Relaxed structures: P42/mnm V8N(100) on Fm-3m TaN(100)

3 cells of V8N(100) on 8 of TaN(100), with [001] along [001]; the film is strained by +1.2% and −0.9% in the plane and −0.1% along its normal. The learned potential PET-MAD placed the film on the substrate, for up to three pairs of terminations. DFT then relaxed up to 6 Å on each side of the interface, with the rest of the substrate held and the rest of the film rigid, and the same atoms of each slab alone.

The interface (57 N, 48 Ta and 72 V atoms), relaxed in r2SCAN+rVV10:
177
Lattice="6.2063 6.2063 0 -6.2063 6.2063 0 0 0 38.4" pbc="T T F"
N -0.277 3.003 6.793
N 2.826 3.003 6.793
N -3.381 6.106 6.793
N -0.277 6.106 6.793
N 2.826 6.106 6.793
N 5.929 6.106 6.793
N -0.277 9.209 6.793
N 2.826 9.209 6.793
Ta 1.272 1.448 7.154
Ta -1.831 4.551 7.154
Ta 1.272 4.551 7.154
Ta 4.376 4.551 7.154
Ta -1.831 7.654 7.154
Ta 1.272 7.654 7.154
Ta 4.376 7.654 7.154
Ta 1.272 10.757 7.154
Ta -0.238 3.025 9.08
Ta 2.865 3.025 9.08
Ta -3.341 6.128 9.08
Ta -0.238 6.128 9.08
Ta 2.865 6.128 9.08
Ta 5.969 6.128 9.08
Ta -0.238 9.231 9.08
Ta 2.865 9.231 9.08
N 1.314 1.476 9.331
N -1.789 4.58 9.331
N 1.314 4.58 9.331
N 4.418 4.579 9.331
N -1.789 7.683 9.331
N 1.314 7.683 9.331
N 4.418 7.683 9.331
N 1.314 10.786 9.331
N -0.301 3.011 11.335
N 2.802 3.011 11.335
N -3.404 6.114 11.335
N -0.301 6.114 11.335
N 2.802 6.114 11.335
N 5.905 6.114 11.335
N -0.301 9.217 11.335
N 2.802 9.217 11.335
Ta 1.259 1.462 11.546
Ta -1.844 4.565 11.546
Ta 1.259 4.565 11.546
Ta 4.362 4.565 11.546
Ta -1.844 7.668 11.546
Ta 1.259 7.668 11.546
Ta 4.362 7.668 11.546
Ta 1.259 10.771 11.546
Ta 5.948 6.012 13.516
Ta -0.282 9.391 13.518
Ta -0.264 3.201 13.609
Ta -0.26 5.931 13.594
Ta -3.424 6.264 13.565
Ta 2.909 6.265 13.561
N 1.111 7.644 13.609
Ta -3.298 9.113 13.583
Ta 2.822 9.077 13.564
N 1.131 1.528 13.69
N -2.027 4.582 13.661
N 1.5 4.584 13.67
N -1.638 7.629 13.667
N 4.566 7.714 13.748
N 4.308 4.598 13.822
N 1.384 10.772 13.788
Ta 1.423 7.664 15.694
Ta 1.416 1.465 15.782
N -0.256 2.909 15.808
N 2.83 3.123 15.836
Ta -1.693 4.575 15.751
Ta 1.198 4.571 15.787
N -3.332 6.039 15.767
N 2.824 6.07 15.801
N -0.264 6.231 15.785
N 5.965 6.162 15.786
Ta -1.924 7.706 15.769
N -0.299 9.222 15.766
N 2.892 9.273 15.809
Ta 4.314 7.629 15.882
Ta 1.282 10.776 16.046
Ta 4.383 4.626 16.143
N 1.312 7.521 17.737
N -1.799 4.579 17.922
N -1.829 7.653 17.903
N 1.315 1.549 17.977
Ta -0.209 3.055 18.024
N 1.281 4.609 18.012
Ta -3.438 6.096 17.983
Ta 5.986 6.136 18.03
N 4.408 7.767 18.032
Ta -0.201 9.206 17.999
Ta 2.883 3.1 18.1
Ta -0.259 6.109 18.094
Ta 2.776 9.303 18.051
Ta 2.855 6.109 18.414
N 1.375 9.301 19.448
N -0.304 10.887 19.354
V -2.052 7.444 19.931
V -1.774 4.678 19.995
V 1.341 1.553 20.12
V -1.443 1.934 20.07
V -4.546 4.98 20.079
V 0.859 4.381 20.16
V 0.363 6.849 20.536
V -0.162 9.313 20.605
V 3.265 3.763 20.724
V 5.309 5.746 20.8
V 2.488 8.719 20.813
V 2.773 6.308 20.949
N -3.183 8.117 21.388
N -5.256 6.113 21.46
N -1.24 10.261 21.808
V -0.454 3.326 22.428
V -0.905 5.816 22.382
V -3.523 6.43 22.355
V -2.913 3.858 22.533
V -1.525 8.442 22.6
V 1.575 5.334 22.745
V 1.149 7.896 22.682
V 0.63 10.61 22.652
V 0.017 0.923 22.819
V 1.98 2.881 22.757
V 3.761 7.479 22.791
V 4.05 4.999 23.124
V -2.085 4.984 24.448
V -0.085 7.047 24.532
V 2.018 9.17 24.563
V -4.558 5.418 24.749
V -2.53 7.445 24.714
V 1.165 1.736 24.829
V 0.573 4.371 24.849
V -0.453 9.521 24.848
V -1.497 2.313 24.87
V 3.181 3.743 24.932
V 5.332 5.902 24.933
V 2.646 6.438 24.967
N -1.166 4.045 25.879
N 0.903 6.113 25.879
N 2.971 8.182 25.879
V -2.903 3.709 26.862
V -0.835 5.778 26.862
V -3.474 6.348 26.869
V 1.234 7.847 26.862
V -1.406 8.417 26.869
V 0.663 10.486 26.869
V 0.197 0.616 26.992
V 2.266 2.685 26.992
V 4.335 4.754 26.992
V -0.187 3.069 27.208
V 1.881 5.138 27.208
V 3.95 7.207 27.208
V -4.376 5.182 28.869
V -2.307 7.251 28.869
V -0.239 9.32 28.869
V -1.87 4.744 29.064
V 0.199 6.813 29.064
V 2.268 8.882 29.064
V -1.383 2.191 29.158
V 0.686 4.26 29.158
V 2.755 6.328 29.158
V 1.223 1.65 29.255
V 3.292 3.719 29.255
V 5.36 5.787 29.255
N -5.346 6.15 30.345
N -3.278 8.219 30.345
N -1.209 10.287 30.345
V -3.44 6.313 30.921
V -1.371 8.382 30.921
V 0.697 10.45 30.921
V -2.944 3.748 31.076
V -0.876 5.817 31.076
V 1.193 7.886 31.076
V -0.431 3.302 31.171
V 1.638 5.371 31.171
V 3.707 7.44 31.171
V -0.171 0.976 31.566
V 1.897 3.044 31.566
V 3.966 5.113 31.566

The strained slab of P42/mnm V8N(100) alone (9 N and 72 V atoms), relaxed in r2SCAN+rVV10:
81
Lattice="6.2063 6.2063 0 -6.2063 6.2063 0 0 0 25.6" pbc="T T F"
V -4.226 5.132 7.074
V -2.158 7.201 7.074
V -0.089 9.269 7.074
V -1.405 2.31 7.531
V 0.664 4.379 7.531
V -1.844 4.819 7.523
V 2.733 6.448 7.531
V 0.225 6.887 7.523
V 2.293 8.956 7.523
V 1.168 1.805 7.699
V 3.237 3.874 7.699
V 5.306 5.943 7.699
N -5.213 6.118 8.348
N -3.144 8.187 8.348
N -1.075 10.255 8.348
V -3.489 6.463 9.418
V -1.42 8.532 9.418
V 0.648 10.601 9.418
V -2.947 3.852 9.514
V -0.878 5.921 9.514
V 1.191 7.989 9.514
V -0.404 3.379 9.598
V 1.664 5.447 9.598
V 3.733 7.516 9.598
V 0.036 0.869 9.806
V 2.105 2.938 9.806
V 4.173 5.007 9.806
V -2.066 5.039 11.453
V 0.003 7.108 11.453
V 2.072 9.177 11.453
V -4.531 5.436 11.676
V -2.463 7.505 11.676
V -0.394 9.573 11.676
V 1.22 1.755 11.791
V -1.433 2.34 11.818
V 3.289 3.824 11.791
V 0.636 4.408 11.818
V 5.358 5.893 11.791
V 2.705 6.477 11.818
N -1.099 4.074 12.804
N 0.97 6.142 12.804
N 3.038 8.211 12.804
V -2.836 3.738 13.787
V -0.768 5.807 13.787
V -3.407 6.377 13.793
V 1.301 7.876 13.787
V -1.339 8.446 13.793
V 0.73 10.515 13.793
V 0.264 0.645 13.917
V 2.333 2.714 13.917
V 4.402 4.782 13.917
V -0.12 3.098 14.133
V 1.948 5.167 14.133
V 4.017 7.236 14.133
V -4.309 5.211 15.794
V -2.24 7.28 15.794
V -0.172 9.349 15.794
V -1.803 4.773 15.989
V 0.266 6.842 15.989
V 2.335 8.911 15.989
V -1.316 2.22 16.082
V 0.753 4.288 16.082
V 2.822 6.357 16.082
V 1.29 1.679 16.18
V 3.359 3.748 16.18
V 5.427 5.816 16.18
N -5.279 6.179 17.27
N -3.211 8.248 17.27
N -1.142 10.316 17.27
V -3.373 6.342 17.846
V -1.304 8.411 17.846
V 0.764 10.479 17.846
V -2.877 3.777 18.001
V -0.809 5.846 18.001
V 1.26 7.915 18.001
V -0.364 3.331 18.096
V 1.705 5.4 18.096
V 3.774 7.469 18.096
V -0.104 1.004 18.49
V 1.964 3.073 18.49
V 4.033 5.142 18.49

The interface (57 N, 48 Ta and 72 V atoms), relaxed in r2SCAN+rVV10:
177
Lattice="6.2063 6.2063 0 -6.2063 6.2063 0 0 0 38.4" pbc="T T F"
N -0.277 3.003 6.581
N 2.826 3.003 6.581
N -3.381 6.106 6.581
N -0.277 6.106 6.581
N 2.826 6.106 6.581
N 5.929 6.106 6.581
N -0.277 9.209 6.581
N 2.826 9.209 6.581
Ta 1.272 1.448 6.942
Ta -1.831 4.551 6.942
Ta 1.272 4.551 6.942
Ta 4.376 4.551 6.942
Ta -1.831 7.654 6.942
Ta 1.272 7.654 6.942
Ta 4.376 7.654 6.942
Ta 1.272 10.757 6.942
Ta -0.238 3.025 8.867
Ta 2.865 3.025 8.867
Ta -3.341 6.128 8.867
Ta -0.238 6.128 8.867
Ta 2.865 6.128 8.867
Ta 5.969 6.128 8.867
Ta -0.238 9.231 8.867
Ta 2.865 9.231 8.867
N 1.314 1.476 9.118
N -1.789 4.58 9.118
N 1.314 4.58 9.118
N 4.418 4.579 9.118
N -1.789 7.683 9.118
N 1.314 7.683 9.118
N 4.418 7.683 9.118
N 1.314 10.786 9.118
N -0.301 3.011 11.122
N 2.802 3.011 11.122
N -3.404 6.114 11.122
N -0.301 6.114 11.122
N 2.802 6.114 11.122
N 5.905 6.114 11.122
N -0.301 9.217 11.122
N 2.802 9.217 11.122
Ta 1.259 1.462 11.333
Ta -1.844 4.565 11.333
Ta 1.259 4.565 11.333
Ta 4.362 4.565 11.333
Ta -1.844 7.668 11.333
Ta 1.259 7.668 11.333
Ta 4.362 7.668 11.333
Ta 1.259 10.771 11.333
Ta -0.237 5.926 13.334
Ta 2.871 9.039 13.331
Ta -0.272 3.171 13.373
N -2.004 4.593 13.429
N 4.179 4.571 13.419
Ta -3.369 6.304 13.384
Ta 2.827 6.286 13.394
N 1.091 7.697 13.409
Ta -3.366 9.033 13.375
Ta -0.275 9.399 13.411
N 1.495 10.752 13.436
Ta -0.255 12.138 13.395
N 1.083 1.463 13.452
N 1.483 4.535 13.467
N 4.588 7.636 13.47
N -1.61 7.653 13.452
Ta -1.654 4.514 15.518
Ta 4.489 4.528 15.528
N -0.272 6.227 15.478
Ta 1.414 7.66 15.492
N 2.846 9.328 15.485
Ta 1.186 10.802 15.549
Ta 1.388 1.427 15.568
N 2.81 3.062 15.605
Ta 1.207 4.537 15.599
N -3.323 6.024 15.595
N 2.855 6.001 15.634
N 5.918 6.154 15.626
Ta 4.313 7.638 15.601
Ta -1.925 7.71 15.569
N -0.231 2.895 15.665
N -0.233 9.155 15.675
N -1.775 4.518 17.594
N 1.293 7.654 17.593
N 1.356 4.471 17.723
N 4.419 4.531 17.732
Ta -0.199 6.079 17.653
N 4.481 7.592 17.725
N -1.833 7.715 17.69
Ta 2.87 9.142 17.66
N 1.249 10.785 17.681
N 1.306 1.452 17.775
Ta 2.91 6.045 17.935
Ta -3.398 6.156 17.851
Ta -0.163 2.912 18.146
Ta -0.323 9.278 18.167
Ta 2.866 3.023 18.549
Ta 5.933 6.088 18.53
V -1.975 4.717 19.563
V -1.371 7.244 19.603
V 1.493 7.459 19.623
V 1.708 10.335 19.6
V 0.816 4.851 19.696
V 4.112 8.14 19.696
V -4.004 6.748 20.767
V 3.519 5.433 20.867
V -2.138 9.01 21.064
V -0.062 11.084 21.058
V -0.394 1.073 21.216
V 1.669 3.141 21.215
V -0.835 3.583 21.457
V 0.391 8.559 21.486
V 1.15 5.853 21.702
V 3.097 7.803 21.695
V -3.495 4.199 21.768
V -1.455 6.238 21.767
N -3.303 6.048 22.437
N -1.251 8.107 22.535
N 0.843 10.203 22.534
V 0.639 2.107 23.435
V 2.752 4.179 23.379
V -5.03 5.738 23.436
V 4.774 6.202 23.379
V -2.991 7.774 23.437
V -0.849 9.802 23.543
V -1.862 2.547 23.616
V 0.195 4.604 23.62
V 2.246 6.704 23.608
V -2.312 5.053 23.862
V -0.233 7.142 23.893
V 1.807 9.183 23.893
V -0.235 0.915 25.448
V 1.833 2.983 25.448
V 3.902 5.052 25.448
V -3.987 6.741 25.71
V -1.918 8.809 25.71
V 0.15 10.878 25.71
V -0.871 3.61 25.824
V -3.512 4.183 25.819
V 1.197 5.679 25.824
V -1.443 6.252 25.819
V 3.266 7.748 25.824
V 0.625 8.321 25.819
N -1.204 1.876 26.806
N 0.864 3.945 26.806
N 2.933 6.013 26.806
V 0.541 2.2 27.759
V 2.61 4.268 27.759
V -5.078 5.755 27.775
V 4.679 6.337 27.759
V -3.01 7.824 27.775
V -0.941 9.893 27.775
V -2.538 5.279 27.922
V -0.469 7.348 27.922
V 1.6 9.416 27.922
V -2.155 2.828 28.185
V -0.086 4.896 28.185
V 1.982 6.965 28.185
V -4.183 6.926 29.745
V -2.114 8.994 29.745
V -0.045 11.063 29.745
V -0.467 1.14 29.926
V 1.602 3.209 29.926
V 3.671 5.278 29.926
V -0.947 3.69 30.148
V -3.646 4.32 30.139
V 1.121 5.759 30.148
V -1.577 6.389 30.139
V 3.19 7.827 30.148
V 0.492 8.458 30.139
N -3.194 5.934 31.238
N -1.125 8.003 31.238
N 0.944 10.072 31.238
V 0.603 2.139 31.808
V 2.672 4.208 31.808
V -5.113 5.787 31.765
V 4.741 6.277 31.808
V -3.045 7.855 31.765
V -0.976 9.924 31.765

The strained slab of P42/mnm V8N(100) alone (9 N and 72 V atoms), relaxed in r2SCAN+rVV10:
81
Lattice="6.2063 6.2063 0 -6.2063 6.2063 0 0 0 25.6" pbc="T T F"
V -2.355 5.114 6.639
V -0.286 7.183 6.639
V 1.783 9.252 6.639
V -2.025 2.735 6.749
V 0.044 4.803 6.749
V 2.112 6.872 6.749
V -4.13 6.906 8.159
V -2.061 8.975 8.159
V 0.007 11.044 8.159
V -0.406 1.111 8.461
V 1.662 3.18 8.461
V 3.731 5.248 8.461
V -0.901 3.677 8.645
V 1.168 5.745 8.645
V 3.236 7.814 8.645
V -3.469 4.175 8.672
V -1.401 6.244 8.672
V 0.668 8.312 8.672
N -3.247 6.022 9.569
N -1.178 8.091 9.569
N 0.89 10.159 9.569
V -4.999 5.706 10.522
V -2.931 7.775 10.522
V -0.862 9.844 10.522
V 0.688 2.088 10.553
V 2.757 4.157 10.553
V 4.825 6.226 10.553
V -1.853 2.558 10.721
V 0.216 4.627 10.721
V 2.285 6.696 10.721
V -2.286 5.061 10.933
V -0.218 7.13 10.933
V 1.851 9.198 10.933
V -0.192 0.902 12.546
V 1.877 2.971 12.546
V 3.945 5.04 12.546
V -3.944 6.729 12.809
V -1.875 8.797 12.809
V 0.194 10.866 12.809
V -0.828 3.598 12.923
V -3.469 4.171 12.918
V 1.241 5.667 12.923
V -1.4 6.24 12.918
V 3.31 7.736 12.923
V 0.669 8.308 12.918
N -1.161 1.864 13.905
N 0.908 3.933 13.905
N 2.976 6.001 13.905
V 0.585 2.187 14.858
V 2.654 4.256 14.858
V -5.035 5.743 14.874
V 4.722 6.325 14.858
V -2.966 7.811 14.874
V -0.898 9.88 14.874
V -2.495 5.266 15.02
V -0.426 7.335 15.02
V 1.643 9.404 15.02
V -2.112 2.815 15.283
V -0.043 4.884 15.283
V 2.026 6.953 15.283
V -4.14 6.913 16.844
V -2.071 8.982 16.844
V -0.002 11.051 16.844
V -0.423 1.128 17.025
V 1.646 3.197 17.025
V 3.714 5.266 17.025
V -0.904 3.678 17.246
V -3.603 4.308 17.238
V 1.165 5.746 17.246
V -1.534 6.377 17.238
V 3.234 7.815 17.246
V 0.535 8.445 17.238
N -3.151 5.922 18.336
N -1.082 7.991 18.336
N 0.987 10.06 18.336
V 0.646 2.127 18.907
V 2.715 4.196 18.907
V -5.07 5.774 18.863
V 4.784 6.265 18.907
V -3.001 7.843 18.863
V -0.933 9.912 18.863
